Relaxed point defects in Ca2SeO (Pmmm)

Each is one defect in a periodic cell, named by the atoms that it adds and removes. Nearby atoms may have rearranged, and its site needn't be the most stable one. Unless it was free, the lattice is the bulk crystal's, which may come from another functional.

One O vacancy (Ca48O23Se24, charge +2), loosely relaxed in r2SCAN:
95
Lattice="3.9834 -9.2086 0 11.9501 0 0 0 4.6043 17.8631" pbc="T T T"
Se 9.961 -6.877 0.002
Se 5.928 -6.995 0.079
Se 13.997 -6.973 0.088
Se 1.939 -2.235 0.087
Se 10.004 -2.219 0.082
O 3.992 -4.645 2.318
O 7.968 -4.607 2.284
O 11.943 -4.568 2.316
O 4.041 -0.016 2.316
O 7.913 0.012 2.316
Ca 7.997 -6.906 2.459
Ca 11.913 -6.875 2.469
Ca 4.024 -2.336 2.469
Ca 7.939 -2.307 2.457
Ca 3.992 -6.826 2.601
Ca 11.942 -2.387 2.601
Ca 6.026 -4.606 3.54
Ca 9.912 -4.607 3.541
Ca 13.943 -4.607 3.539
Ca 5.977 -0.002 3.564
O 5.996 -6.948 3.714
O 9.955 -6.896 3.73
O 13.928 -6.931 3.717
O 2.008 -2.283 3.715
O 5.983 -2.318 3.728
O 9.939 -2.265 3.716
Ca 2.305 -0.012 3.731
Ca 9.649 0.007 3.731
Se 11.949 -0.004 5.699
Se 3.987 -4.631 5.932
Se 11.949 -4.587 5.933
Ca 5.984 -6.875 6.023
Ca 9.958 -6.892 6.021
Ca 13.94 -6.864 6.03
Se 7.969 -4.606 5.956
Ca 2 -2.349 6.027
Ca 5.978 -2.321 6.017
Ca 9.954 -2.342 6.025
Se 4.014 -0.005 6.013
Se 7.945 0.006 6.019
Se 9.961 -6.89 8.934
Ca 3.988 -4.601 8.948
Ca 7.97 -4.605 8.949
Ca 11.948 -4.608 8.947
Se 5.98 -2.32 8.928
Se 9.978 -2.278 8.913
Se 13.925 -2.286 8.905
Ca 11.95 0.004 8.933
Se 1.977 2.281 8.907
Se 9.973 2.291 8.907
Ca 4.001 -0.002 8.969
Ca 7.953 0.003 8.973
Ca 5.988 -2.299 11.84
Ca 13.928 -2.296 11.833
Ca 1.996 2.296 11.834
Ca 9.951 2.29 11.836
Se 3.977 -4.6 11.911
Se 7.977 -4.606 11.911
Se 11.947 -4.602 11.909
Ca 9.96 -2.299 11.853
Se 3.991 -0.01 11.935
Se 7.962 0.003 11.929
Se 11.953 0.009 11.913
Ca 5.977 2.305 11.853
O 5.996 -2.296 14.123
O 9.96 -2.301 14.131
O 13.922 -2.299 14.114
O 2.009 2.3 14.116
O 5.977 2.305 14.132
O 9.939 2.297 14.118
Ca 6.017 -4.604 14.283
Ca 9.96 -4.603 14.338
Ca 13.9 -4.604 14.284
Ca 1.993 0.001 14.317
Ca 5.992 0.009 14.338
Ca 9.944 -0.006 14.335
Ca 3.984 -2.285 15.229
Ca 11.948 2.285 15.231
Ca 7.977 -2.308 15.336
Ca 11.942 -2.298 15.336
Ca 3.993 2.299 15.333
Ca 7.959 2.309 15.337
O 3.984 -4.604 15.463
O 7.969 -4.608 15.573
O 11.951 -4.6 15.574
O 3.975 -0.01 15.577
O 7.97 0.001 15.584
O 11.961 0.01 15.574
Ca 3.983 -4.605 17.586
Ca 3.985 -0.038 17.845
Ca 7.969 -0.002 17.85
Ca 11.949 0.036 17.843
Ca 11.932 -4.591 17.857
Se 5.977 2.266 17.858
Ca 4.007 4.589 17.856

One O vacancy (Ca48O23Se24, charge +1, atomic moments summing to 0.2 μB), loosely relaxed in r2SCAN:
95
Lattice="3.9834 -9.2086 0 11.9501 0 0 0 4.6043 17.8631" pbc="T T T"
Ca 11.948 -9.201 -0.001
Se 5.957 -6.938 0.019
Se 9.958 -6.892 0
Se 13.959 -6.927 0.025
Se 1.974 -2.277 0.027
Se 9.975 -2.268 0.021
O 3.988 -4.642 2.307
O 7.968 -4.606 2.289
O 11.947 -4.569 2.306
O 4.007 -0.013 2.313
O 7.946 0.01 2.314
Ca 7.981 -6.906 2.477
Ca 11.932 -6.88 2.484
Ca 4.005 -2.331 2.485
Ca 7.955 -2.306 2.477
Ca 3.989 -6.88 2.551
Ca 11.945 -2.332 2.55
Ca 6.004 -4.608 3.528
Ca 9.934 -4.605 3.529
Ca 13.943 -4.607 3.53
Ca 5.977 -0.002 3.536
Ca 2.162 -0.009 3.639
Ca 9.79 0.005 3.642
O 5.983 -6.929 3.724
O 9.957 -6.9 3.724
O 13.939 -6.917 3.725
O 1.997 -2.297 3.724
O 5.981 -2.313 3.724
O 9.952 -2.284 3.726
Se 3.985 -4.616 5.946
Se 11.949 -4.599 5.948
Se 11.953 -0.011 5.862
Ca 5.974 -6.886 6.02
Ca 9.96 -6.898 6.008
Ca 13.948 -6.882 6.022
Se 7.97 -4.606 5.951
Ca 1.993 -2.333 6.021
Ca 5.977 -2.314 6.006
Ca 9.961 -2.327 6.022
Se 3.993 -0.002 5.973
Se 7.957 0.004 5.975
Se 9.962 -6.904 8.932
Ca 3.988 -4.603 8.939
Ca 7.969 -4.606 8.936
Ca 11.95 -4.607 8.938
Se 5.981 -2.307 8.925
Se 9.967 -2.294 8.932
Se 13.937 -2.297 8.924
Ca 3.991 -0.002 8.947
Ca 7.965 0.001 8.946
Ca 11.951 0.001 8.917
Se 1.99 2.289 8.927
Se 9.965 2.296 8.924
Ca 5.979 -2.298 11.847
Ca 13.937 -2.298 11.847
Ca 1.993 2.297 11.846
Ca 9.956 2.297 11.848
Se 3.984 -4.603 11.907
Se 7.97 -4.605 11.91
Se 11.949 -4.603 11.911
Ca 9.96 -2.302 11.859
Se 3.986 -0.004 11.92
Se 7.967 0 11.914
Se 11.951 0.004 11.909
Ca 5.976 2.303 11.859
O 5.986 -2.299 14.125
O 9.959 -2.302 14.135
O 13.933 -2.3 14.124
O 2 2.302 14.123
O 5.977 2.305 14.135
O 9.95 2.301 14.124
Ca 5.995 -4.604 14.315
Ca 9.96 -4.603 14.349
Ca 13.923 -4.603 14.314
Ca 1.993 0.001 14.332
Ca 5.986 0.006 14.341
Ca 9.95 -0.004 14.341
Ca 3.986 -2.292 15.283
Ca 7.97 -2.305 15.344
Ca 11.947 -2.299 15.343
Ca 3.987 2.3 15.341
Ca 7.966 2.306 15.344
Ca 11.949 2.292 15.285
O 3.984 -4.604 15.531
O 7.966 -4.606 15.572
O 11.955 -4.601 15.573
O 3.983 -0.004 15.568
O 7.969 0.001 15.573
O 11.955 0.005 15.566
Ca 3.984 -4.603 17.719
Ca 3.981 -0.024 17.848
Ca 11.952 0.024 17.847
Ca 7.969 -0.001 17.852
Se 5.976 2.283 17.859
Ca 3.987 4.596 17.861

One Se vacancy (Ca48O24Se23, charge +2), relaxed in r2SCAN:
95
Lattice="3.9834 -9.2086 0 11.9501 0 0 0 4.6043 17.8631" pbc="T T T"
Ca 11.947 -4.611 0.004
Se 1.992 -2.3 -0.001
Se 5.978 -2.312 0
Se 9.96 -2.304 -0.001
Ca 11.943 -0.002 -0.001
O 3.98 -4.606 2.296
O 7.976 -4.604 2.294
O 11.949 -4.608 2.302
O 3.993 -0.004 2.296
O 7.97 -0.002 2.298
O 11.943 -0.005 2.298
Ca 3.968 -6.909 2.473
Ca 7.987 -6.909 2.469
Ca 11.953 -6.91 2.499
Ca 3.986 -2.305 2.484
Ca 7.978 -2.3 2.488
Ca 11.944 -2.309 2.491
Ca 5.98 -4.596 3.449
Ca 1.993 -0.013 3.448
Ca 9.963 -4.613 3.497
Ca 13.939 -4.608 3.492
Ca 5.983 -0.002 3.492
Ca 9.956 0.002 3.497
O 5.979 -6.909 3.694
O 9.956 -6.912 3.732
O 13.949 -6.907 3.732
O 1.997 -2.304 3.733
O 5.977 -2.307 3.731
O 9.961 -2.306 3.743
Ca 5.981 -6.912 5.856
Ca 9.96 -6.914 5.986
Ca 13.948 -6.902 5.986
Se 4.027 -4.633 6.018
Se 7.934 -4.648 6.011
Se 11.955 -4.607 5.978
Ca 1.982 -2.291 5.973
Ca 5.993 -2.316 5.971
Ca 9.964 -2.306 5.978
Se 3.957 0.022 6.017
Se 7.973 -0.004 5.981
Se 11.987 0.041 6.009
Se 14.09 -6.893 8.929
Ca 11.947 -4.651 8.93
Ca 3.818 -4.37 8.929
Ca 8.132 -4.427 8.93
Se 6.029 -2.377 8.931
Se 9.964 -2.303 8.929
Se 13.894 -2.228 8.929
Ca 4.155 -0.242 8.929
Ca 11.793 -0.188 8.929
Ca 7.98 0.044 8.93
Se 5.835 2.281 8.93
Se 4.024 -4.631 11.839
Se 7.933 -4.646 11.85
Se 3.952 0.023 11.842
Se 11.984 0.042 11.85
Se 11.952 -4.607 11.883
Ca 5.991 -2.316 11.888
Ca 9.963 -2.304 11.881
Ca 13.929 -2.291 11.886
Se 7.969 -0.005 11.88
Ca 5.974 2.295 11.873
Ca 9.962 2.307 11.873
Ca 1.995 2.3 12.003
O 5.975 -2.305 14.128
O 9.961 -2.302 14.116
O 13.946 -2.302 14.127
O 5.973 2.299 14.127
O 9.966 2.304 14.128
O 1.994 2.3 14.165
Ca 5.979 -4.596 14.41
Ca 9.965 -4.61 14.361
Ca 13.939 -4.606 14.367
Ca 1.991 -0.013 14.409
Ca 5.982 -0.001 14.366
Ca 9.958 0.005 14.363
Ca 3.985 -2.304 15.375
Ca 7.977 -2.299 15.368
Ca 11.944 -2.308 15.37
Ca 4.003 2.301 15.386
Ca 7.969 2.302 15.36
Ca 11.935 2.3 15.39
O 3.98 -4.605 15.562
O 7.979 -4.603 15.56
O 11.951 -4.607 15.559
O 3.991 -0.002 15.561
O 7.972 0 15.557
O 11.945 -0.004 15.564
Se 5.977 -2.311 17.858
Se 9.961 -2.306 17.859
Se 13.942 -2.299 17.859
Ca 3.985 -0.003 17.86
Ca 7.973 0.002 17.854
Ca 3.994 4.602 17.859
Ca 7.969 4.602 17.86

One Se vacancy (Ca48O24Se23, charge +1, atomic moments summing to 0.2 μB), relaxed in r2SCAN:
95
Lattice="3.9834 -9.2086 0 11.9501 0 0 0 4.6043 17.8631" pbc="T T T"
Se 5.978 -6.912 0.003
O 3.987 -4.608 2.297
O 7.969 -4.608 2.299
O 11.951 -4.608 2.294
O 3.985 -0.003 2.297
O 7.97 -0.003 2.295
O 11.952 -0.004 2.298
Ca 3.984 -6.91 2.501
Ca 7.973 -6.91 2.5
Ca 11.953 -6.91 2.502
Ca 3.987 -2.306 2.496
Ca 7.972 -2.304 2.498
Ca 11.951 -2.307 2.497
Ca 5.978 -4.603 3.493
Ca 9.963 -4.611 3.499
Ca 13.942 -4.609 3.496
Ca 1.994 -0.007 3.493
Ca 5.98 -0.002 3.496
Ca 9.959 -0.001 3.5
O 5.979 -6.91 3.747
O 9.959 -6.911 3.73
O 13.948 -6.91 3.73
O 1.996 -2.307 3.731
O 5.977 -2.305 3.732
O 9.962 -2.306 3.734
Ca 5.979 -6.908 5.97
Ca 9.961 -6.912 5.993
Ca 13.948 -6.906 5.993
Se 4.001 -4.615 5.984
Se 7.955 -4.622 5.982
Se 11.953 -4.61 5.962
Ca 1.989 -2.304 5.986
Ca 5.985 -2.305 5.987
Ca 9.962 -2.305 5.988
Se 3.97 0.009 5.984
Se 7.971 0 5.963
Se 11.969 0.013 5.983
Se 14.029 -6.901 8.931
Ca 11.948 -4.63 8.93
Ca 3.912 -4.478 8.929
Ca 8.044 -4.492 8.929
Se 5.998 -2.317 8.93
Se 9.962 -2.306 8.929
Se 13.925 -2.288 8.93
Ca 4.061 -0.129 8.93
Ca 11.879 -0.116 8.93
Ca 7.975 0.02 8.931
Se 5.893 2.294 8.93
Se 4.001 -4.616 11.875
Se 7.954 -4.621 11.875
Se 11.952 -4.607 11.898
Ca 5.984 -2.304 11.873
Ca 9.96 -2.303 11.871
Ca 13.938 -2.304 11.872
Se 3.97 0.008 11.875
Se 7.97 0.003 11.899
Se 11.969 0.013 11.879
Ca 1.994 2.301 11.889
Ca 5.975 2.298 11.866
Ca 9.962 2.303 11.867
O 5.977 -2.302 14.128
O 9.961 -2.303 14.125
O 13.946 -2.304 14.127
O 1.994 2.302 14.112
O 5.974 2.301 14.129
O 9.964 2.302 14.129
Ca 5.978 -4.601 14.366
Ca 9.963 -4.608 14.358
Ca 13.943 -4.607 14.362
Ca 1.994 -0.005 14.366
Ca 5.98 0 14.362
Ca 9.96 0.002 14.359
Ca 3.986 -2.303 15.363
Ca 7.972 -2.302 15.361
Ca 11.95 -2.305 15.36
Ca 3.989 2.301 15.358
Ca 7.969 2.301 15.356
Ca 11.95 2.301 15.359
O 3.988 -4.606 15.561
O 7.97 -4.605 15.559
O 11.952 -4.606 15.562
O 3.986 -0.001 15.561
O 7.971 -0.001 15.563
O 11.954 -0.002 15.559
Se 9.96 -2.306 17.859
Se 13.945 -2.305 17.861
Ca 3.986 -0.003 17.86
Ca 7.97 -0.001 17.861
Ca 11.952 -0.004 17.859
Se 1.994 2.299 17.854
Se 5.977 2.298 17.86
Se 9.961 2.299 17.861
Ca 0.001 4.601 17.861
Ca 3.987 4.601 17.859
Ca 7.97 4.602 17.86

One Ca vacancy (Ca47O24Se24, charge -2), loosely relaxed in r2SCAN:
95
Lattice="3.9834 -9.2086 0 11.9501 0 0 0 4.6043 17.8631" pbc="T T T"
Ca 7.96 -4.663 0.017
Ca 11.956 -4.55 0.017
Ca 3.983 -4.608 0.06
O 4.284 0.01 2.155
O 11.651 -0.01 2.153
O 3.984 -4.606 2.289
O 7.957 -4.628 2.279
O 11.959 -4.582 2.279
O 7.967 -0.002 2.265
Ca 11.961 -6.888 2.487
Ca 7.956 -2.323 2.489
Ca 4.092 -7.068 2.626
Ca 12.066 -2.158 2.649
Ca 3.874 -2.14 2.629
Ca 7.852 -7.05 2.651
Ca 5.933 -4.571 3.49
Ca 9.959 -4.606 3.452
Ca 13.985 -4.641 3.488
Ca 6.037 0.009 3.532
Ca 9.899 -0.012 3.529
O 9.989 -6.895 3.739
O 9.931 -2.317 3.74
O 13.924 -6.931 3.751
O 5.965 -6.774 3.78
O 2.002 -2.44 3.782
O 5.993 -2.281 3.752
Ca 5.968 -7.067 5.914
Ca 2.003 -2.145 5.916
Ca 9.964 -6.876 5.994
Ca 13.946 -6.893 6.001
Se 3.988 -4.607 5.994
Se 7.963 -4.605 5.98
Se 11.956 -4.605 5.977
Ca 5.971 -2.315 6.003
Ca 9.957 -2.339 5.995
Se 4.056 0.011 5.993
Se 7.974 -0.004 6.003
Se 11.874 -0.009 5.99
Ca 3.978 -4.606 8.901
Ca 7.959 -4.628 8.914
Ca 11.96 -4.582 8.911
Se 1.995 -2.289 8.924
Se 9.942 -2.31 8.949
Ca 3.984 0.002 8.923
Ca 7.964 -0.004 8.933
Ca 11.949 -0.007 8.922
Se 1.986 2.288 8.928
Se 9.947 2.303 8.947
Se 5.983 -2.315 8.955
Se 5.993 2.307 8.951
Ca 13.942 -2.288 11.849
Se 3.98 -4.606 11.896
Se 7.963 -4.602 11.904
Se 11.955 -4.602 11.905
Ca 5.97 -2.305 11.87
Ca 9.958 -2.3 11.863
Se 3.99 0 11.906
Se 7.963 -0.002 11.909
Se 11.943 0.004 11.909
Ca 1.993 2.296 11.855
Ca 5.969 2.299 11.868
Ca 9.956 2.296 11.861
O 5.969 -2.304 14.132
O 9.963 -2.3 14.121
O 13.941 -2.297 14.115
O 1.995 2.305 14.124
O 5.978 2.3 14.127
O 9.948 2.302 14.118
Ca 9.969 -4.605 14.345
Ca 13.929 -4.601 14.34
Ca 5.974 -4.605 14.358
Ca 1.998 0.003 14.362
Ca 5.966 -0.002 14.371
Ca 9.958 0.001 14.371
Ca 11.942 2.308 15.343
Ca 3.974 -2.301 15.376
Ca 7.971 -2.311 15.351
Ca 11.953 -2.289 15.377
Ca 3.989 2.298 15.374
Ca 7.965 2.29 15.384
O 3.967 -4.603 15.518
O 7.981 -4.608 15.521
O 11.95 -4.604 15.545
O 7.96 -0.018 15.544
O 11.958 0.018 15.544
O 3.98 -0.001 15.566
Se 9.986 -2.272 17.805
Se 13.919 -2.274 17.805
Se 1.998 2.336 17.847
Se 5.996 2.267 17.814
Se 9.934 2.27 17.805
Ca 11.894 4.595 17.849
Ca 8.024 -4.597 17.852
Ca 11.951 -4.605 17.856
Se 5.972 -2.345 17.852

One interstitial O atom (Ca48O25Se24, charge -2), loosely relaxed in r2SCAN:
97
Lattice="3.9834 -9.2086 0 11.9501 0 0 0 4.6043 17.8631" pbc="T T T"
Ca 11.958 -9.19 0.007
Se 9.959 -6.905 0.006
Ca 3.986 -4.598 -0.001
Ca 7.958 -4.631 0.007
Ca 11.956 -4.601 0.023
Ca 3.981 -0.003 0.014
Ca 11.945 -0.02 0.001
O 3.997 -4.609 2.258
O 7.961 -4.625 2.286
O 11.944 -4.607 2.302
O 3.993 -0.004 2.295
O 7.965 0.013 2.286
O 11.937 -0.006 2.259
Ca 3.982 -6.913 2.501
Ca 7.966 -2.306 2.481
Ca 7.941 -6.92 2.569
Ca 11.976 -6.901 2.571
Ca 3.996 -2.313 2.573
Ca 11.938 -2.299 2.586
Ca 5.975 -4.61 3.539
Ca 9.943 -4.62 3.521
Ca 13.963 -4.609 3.527
Ca 1.978 -0.009 3.522
Ca 5.986 0.004 3.524
Ca 9.956 -0.007 3.534
O 5.935 -6.913 3.723
O 9.958 -6.912 3.731
O 13.982 -6.913 3.728
O 1.997 -2.309 3.673
O 6.03 -2.279 3.698
O 9.899 -2.339 3.699
Se 4.02 -4.317 5.745
Se 11.924 -0.315 5.731
Se 11.956 -4.639 5.937
Se 3.974 0.026 5.945
Ca 9.958 -6.908 6.027
Se 7.933 -4.622 5.955
Ca 9.934 -2.37 6.001
Ca 1.997 -2.31 6.006
Ca 5.993 -2.249 6.001
Se 7.99 0.006 5.957
Ca 5.81 -6.923 6.096
Ca 14.104 -6.913 6.102
O 3.985 -6.919 7.305
Ca 3.968 -5.094 8.623
Ca 11.953 0.461 8.618
Ca 11.946 -4.524 8.936
Se 1.984 -2.281 8.914
Se 5.985 -2.333 8.936
Se 9.948 -2.276 8.936
Ca 4.001 -0.088 8.935
Se 5.969 2.302 8.933
Ca 8.005 -4.56 8.956
Ca 7.93 -0.044 8.955
Se 2.322 2.296 9.115
Se 9.633 2.295 9.12
Ca 5.944 -2.349 11.847
Ca 9.984 -2.259 11.849
Ca 13.944 -2.305 11.807
Ca 5.975 2.304 11.846
Se 3.981 -4.646 11.914
Se 11.954 0.034 11.917
Ca 1.994 2.306 11.91
Ca 9.953 2.3 11.904
Se 7.989 -4.57 11.978
Se 11.933 -4.566 11.96
Se 3.997 -0.034 11.953
Se 7.949 -0.036 11.976
O 5.968 -2.314 14.145
O 9.965 -2.291 14.149
O 13.94 -2.3 14.126
O 5.979 2.303 14.139
O 2.004 2.301 14.185
O 9.94 2.303 14.182
Ca 9.964 -4.597 14.342
Ca 13.941 -4.6 14.338
Ca 1.99 -0.004 14.345
Ca 5.973 -0.007 14.337
Ca 5.97 -4.607 14.363
Ca 9.96 0.003 14.366
Ca 3.978 -2.303 15.34
Ca 7.964 -2.307 15.335
Ca 11.955 -2.299 15.343
Ca 3.994 2.301 15.36
Ca 7.957 2.303 15.374
Ca 11.947 2.3 15.358
O 3.975 -4.605 15.571
O 7.974 -4.604 15.579
O 11.952 -4.598 15.578
O 3.986 -0.003 15.569
O 7.961 -0.007 15.578
O 11.953 0 15.587
Se 5.975 -2.32 17.848
Se 13.941 -2.296 17.844
Se 1.992 2.298 17.852
Se 5.979 2.308 17.855
Se 9.952 2.284 17.856

One interstitial O atom (Ca48O25Se24, charge -1, atomic moments summing to 0.7 μB), loosely relaxed in r2SCAN:
97
Lattice="3.9834 -9.2086 0 11.9501 0 0 0 4.6043 17.8631" pbc="T T T"
Ca 11.954 -9.194 0.007
Se 9.961 -6.909 0.004
Ca 3.983 -4.604 -0.002
Ca 7.964 -4.63 0.008
Ca 11.953 -4.606 0.006
Ca 3.983 0.004 0.014
O 3.99 -4.61 2.268
O 7.958 -4.622 2.29
O 11.951 -4.613 2.291
O 3.984 -0.001 2.298
O 7.973 0.009 2.289
O 11.94 -0.005 2.263
Ca 3.984 -6.912 2.505
Ca 3.99 -2.31 2.543
Ca 7.966 -2.306 2.486
Ca 11.945 -2.303 2.539
Ca 7.94 -6.916 2.569
Ca 11.975 -6.905 2.566
Ca 5.972 -4.609 3.534
Ca 9.951 -4.616 3.505
Ca 13.954 -4.61 3.522
Ca 1.978 -0.004 3.521
Ca 5.984 0.002 3.51
Ca 9.961 -0.004 3.531
O 9.958 -6.911 3.734
O 1.991 -2.306 3.684
O 6.01 -2.288 3.703
O 9.925 -2.326 3.698
O 5.933 -6.911 3.761
O 13.984 -6.911 3.759
Se 3.999 -4.395 5.795
Se 11.934 -0.214 5.793
Se 11.948 -4.633 5.939
Se 3.977 0.018 5.944
Ca 9.961 -6.912 6.015
Se 7.955 -4.622 5.959
Ca 1.992 -2.306 5.983
Ca 5.987 -2.274 5.983
Ca 9.943 -2.341 5.978
Se 7.979 0.002 5.958
Ca 5.768 -6.917 6.105
Ca 14.144 -6.907 6.105
O 3.98 -6.909 7.693
Ca 3.973 -4.905 8.762
Ca 11.964 0.296 8.762
Ca 8.026 -4.531 8.934
Ca 11.931 -4.485 8.92
Se 5.98 -2.369 8.926
Se 1.988 -2.3 8.907
Se 9.958 -2.246 8.922
Ca 4.01 -0.127 8.922
Ca 7.903 -0.082 8.934
Se 2.381 2.295 9.014
Se 5.976 2.301 8.96
Se 9.57 2.299 9.018
Ca 13.942 -2.306 11.816
Se 3.984 -4.665 11.868
Se 7.986 -4.573 11.941
Se 11.931 -4.576 11.931
Ca 5.952 -2.339 11.856
Ca 9.979 -2.265 11.856
Se 3.998 -0.028 11.934
Se 7.955 -0.036 11.942
Se 11.951 0.053 11.869
Ca 2.023 2.303 11.876
Ca 5.976 2.299 11.865
Ca 9.927 2.298 11.877
O 5.963 -2.318 14.137
O 9.969 -2.291 14.138
O 13.941 -2.303 14.111
O 2.005 2.3 14.143
O 5.976 2.302 14.139
O 9.941 2.3 14.145
Ca 9.963 -4.598 14.35
Ca 13.934 -4.604 14.332
Ca 1.997 -0.003 14.336
Ca 5.972 -0.009 14.343
Ca 5.977 -4.611 14.361
Ca 9.953 0.002 14.364
Ca 3.975 -2.305 15.347
Ca 7.965 -2.306 15.34
Ca 11.957 -2.302 15.349
Ca 11.949 2.299 15.343
Ca 3.988 2.301 15.365
Ca 7.96 2.3 15.373
O 3.974 -4.608 15.552
O 7.972 -4.604 15.575
O 11.954 -4.602 15.572
O 3.984 -0.003 15.564
O 7.96 -0.007 15.574
O 11.955 -0.001 15.561
Se 1.99 2.298 17.845
Se 9.953 2.289 17.85
Se 5.972 -2.317 17.853
Se 13.94 -2.302 17.854
Se 5.977 2.303 17.855
Ca 11.946 4.591 17.854

One interstitial Se atom (Ca48O24Se25, charge -2), loosely relaxed in r2SCAN:
97
Lattice="3.9834 -9.2086 0 11.9501 0 0 0 4.6043 17.8631" pbc="T T T"
Ca 3.98 -4.607 0.03
O 3.968 -0.006 2.217
O 7.966 0.001 2.19
O 11.963 0.009 2.221
O 3.981 -4.604 2.306
O 7.958 -4.631 2.263
O 11.958 -4.574 2.27
Ca 11.96 -6.877 2.45
Ca 7.957 -2.33 2.443
Ca 3.985 -6.91 2.575
Ca 7.955 -6.927 2.559
Ca 3.977 -2.295 2.575
Ca 11.965 -2.277 2.567
Ca 6.01 -0.001 3.377
Ca 9.921 0.001 3.381
Ca 9.958 -4.606 3.49
Ca 1.991 0.002 3.548
O 10.004 -6.89 3.644
Ca 5.982 -4.623 3.554
Ca 13.934 -4.583 3.565
O 9.91 -2.322 3.638
O 5.975 -6.909 3.748
O 13.897 -6.884 3.668
O 6.021 -2.326 3.659
O 1.992 -2.297 3.753
Se 4.249 0.005 5.587
Se 11.688 -0.021 5.595
Ca 9.972 -6.937 5.933
Se 3.978 -4.595 5.929
Se 7.987 -4.587 5.919
Se 11.933 -4.617 5.92
Ca 5.981 -2.26 5.947
Ca 9.947 -2.277 5.926
Se 7.967 -0.005 5.924
Ca 13.937 -6.953 5.956
Ca 5.986 -6.928 6.128
Ca 1.984 -2.248 6.135
Se 2.001 0.025 7.766
Se 9.974 -6.897 8.925
Ca 11.908 -4.744 8.921
Ca 8.002 -4.484 8.922
Se 9.916 -2.323 8.923
Se 6.003 -2.233 8.925
Ca 7.966 0.01 8.886
Se 9.939 2.231 8.93
Ca 3.972 -4.591 8.953
Se 6.075 -6.341 9.138
Se 13.864 -2.822 9.136
Ca 11.718 -0.066 9.08
Ca 4.229 0.064 9.077
Ca 5.971 -2.328 11.868
Ca 9.97 -2.319 11.87
Ca 13.932 -2.348 11.871
Se 7.965 0.002 11.91
Ca 5.964 2.323 11.868
Ca 9.961 2.333 11.861
Ca 1.997 2.362 11.871
Se 11.914 -4.659 11.984
Se 3.976 -4.592 12.037
Se 8.003 -4.544 11.985
Se 3.983 0.002 11.998
Se 11.951 0.013 12.001
O 5.975 -2.294 14.145
O 9.968 -2.291 14.142
O 5.962 2.297 14.142
O 9.954 2.302 14.138
O 13.931 -2.298 14.164
O 2.005 2.309 14.167
Ca 5.975 -4.599 14.368
Ca 9.956 -4.602 14.356
Ca 13.943 -4.6 14.364
Ca 1.996 0.006 14.362
Ca 5.967 0 14.361
Ca 9.961 0.007 14.353
Ca 7.972 -2.302 15.332
Ca 7.96 2.3 15.333
Ca 11.953 2.31 15.334
Ca 3.977 -2.299 15.35
Ca 11.949 -2.292 15.356
Ca 3.984 2.301 15.367
O 11.948 -4.603 15.549
O 3.984 -4.6 15.573
O 7.968 -4.601 15.565
O 3.984 -0.001 15.588
O 7.966 -0.001 15.556
O 11.95 0.012 15.57
Ca 7.951 -4.605 17.849
Ca 11.949 -4.608 17.815
Se 5.971 -2.295 17.835
Se 9.96 -2.301 17.822
Se 13.94 -2.302 17.836
Se 1.994 2.295 17.848
Se 5.973 2.294 17.826
Se 9.959 2.295 17.817
Ca 3.999 -4.602 17.853
Ca 7.96 -0.027 17.85
Ca 11.959 0.031 17.86

One interstitial Se atom (Ca48O24Se25, charge -1, atomic moments summing to 0.6 μB), relaxed in r2SCAN:
97
Lattice="3.9834 -9.2086 0 11.9501 0 0 0 4.6043 17.8631" pbc="T T T"
O 3.972 -4.618 2.272
O 7.974 -4.636 2.253
O 11.948 -4.62 2.279
O 3.974 -0.021 2.257
O 7.972 -0.019 2.257
O 11.949 -0.01 2.258
Ca 3.974 -6.92 2.504
Ca 7.966 -6.935 2.503
Ca 11.954 -6.924 2.493
Ca 3.971 -2.315 2.541
Ca 7.979 -2.329 2.461
Ca 11.948 -2.312 2.507
Ca 5.982 -4.621 3.457
Ca 9.956 -4.635 3.492
Ca 13.932 -4.613 3.519
Ca 1.983 -0.006 3.509
Ca 5.981 -0.034 3.466
Ca 9.956 -0.023 3.478
O 5.969 -6.916 3.714
O 9.964 -6.936 3.696
O 13.934 -6.921 3.704
O 1.97 -2.316 3.714
O 6.012 -2.34 3.673
O 9.942 -2.336 3.679
Se 4.071 -0.109 5.79
Se 11.854 -0.07 5.808
Se 3.956 -4.581 5.893
Se 7.992 -4.629 5.885
Se 11.935 -4.641 5.933
Ca 9.96 -2.322 5.95
Se 7.978 -0.02 5.924
Ca 9.938 -6.971 5.973
Ca 13.95 -6.941 5.981
Ca 5.953 -6.827 6.01
Ca 6.004 -2.331 5.955
Ca 1.969 -2.247 6.008
Se 2.023 0.985 8.397
Ca 11.947 -4.693 8.922
Ca 8.176 -4.473 8.894
Ca 3.764 -4.393 8.891
Se 6.126 -2.284 8.893
Se 9.949 -2.337 8.917
Ca 7.974 0.028 8.913
Se 5.953 2.272 8.918
Se 9.978 2.278 8.918
Se 13.795 -2.414 8.956
Ca 4.256 -0.259 8.963
Ca 11.703 -0.196 8.954
Se 5.945 -5.809 9.3
Ca 5.998 -2.375 11.847
Ca 2.002 2.243 11.834
Se 11.936 -4.635 11.916
Ca 9.958 -2.327 11.88
Ca 13.919 -2.317 11.87
Se 4.004 -0.046 11.939
Se 7.981 -0.008 11.903
Se 11.931 -0.017 11.939
Ca 5.964 2.294 11.857
Ca 9.977 2.319 11.857
Se 3.924 -4.552 12.014
Se 8.034 -4.579 12.002
O 5.989 -2.321 14.129
O 9.972 -2.309 14.147
O 1.992 2.284 14.126
O 5.979 2.28 14.132
O 9.957 2.293 14.133
O 13.914 -2.304 14.151
Ca 5.977 -4.627 14.341
Ca 5.979 -0.023 14.326
Ca 9.962 -0.009 14.339
Ca 9.958 -4.62 14.353
Ca 13.939 -4.61 14.355
Ca 1.984 -0.015 14.358
Ca 3.985 -2.319 15.313
Ca 7.971 -2.326 15.33
Ca 3.987 2.282 15.331
Ca 7.966 2.284 15.334
Ca 11.949 2.294 15.337
Ca 11.943 -2.312 15.363
O 7.969 -0.02 15.548
O 3.987 -4.617 15.57
O 7.966 -4.627 15.57
O 11.948 -4.621 15.563
O 3.987 -0.019 15.557
O 11.946 -0.006 15.571
Se 5.975 -2.317 17.845
Se 9.96 -2.324 17.849
Se 13.94 -2.319 17.847
Ca 3.98 -0.014 17.848
Ca 7.969 -0.028 17.834
Se 1.991 2.279 17.846
Se 5.977 2.277 17.842
Se 9.96 2.283 17.835
Ca 0.004 4.594 17.847
Ca 3.977 4.577 17.848
Ca 7.967 4.586 17.842
Ca 11.95 -0.008 17.857
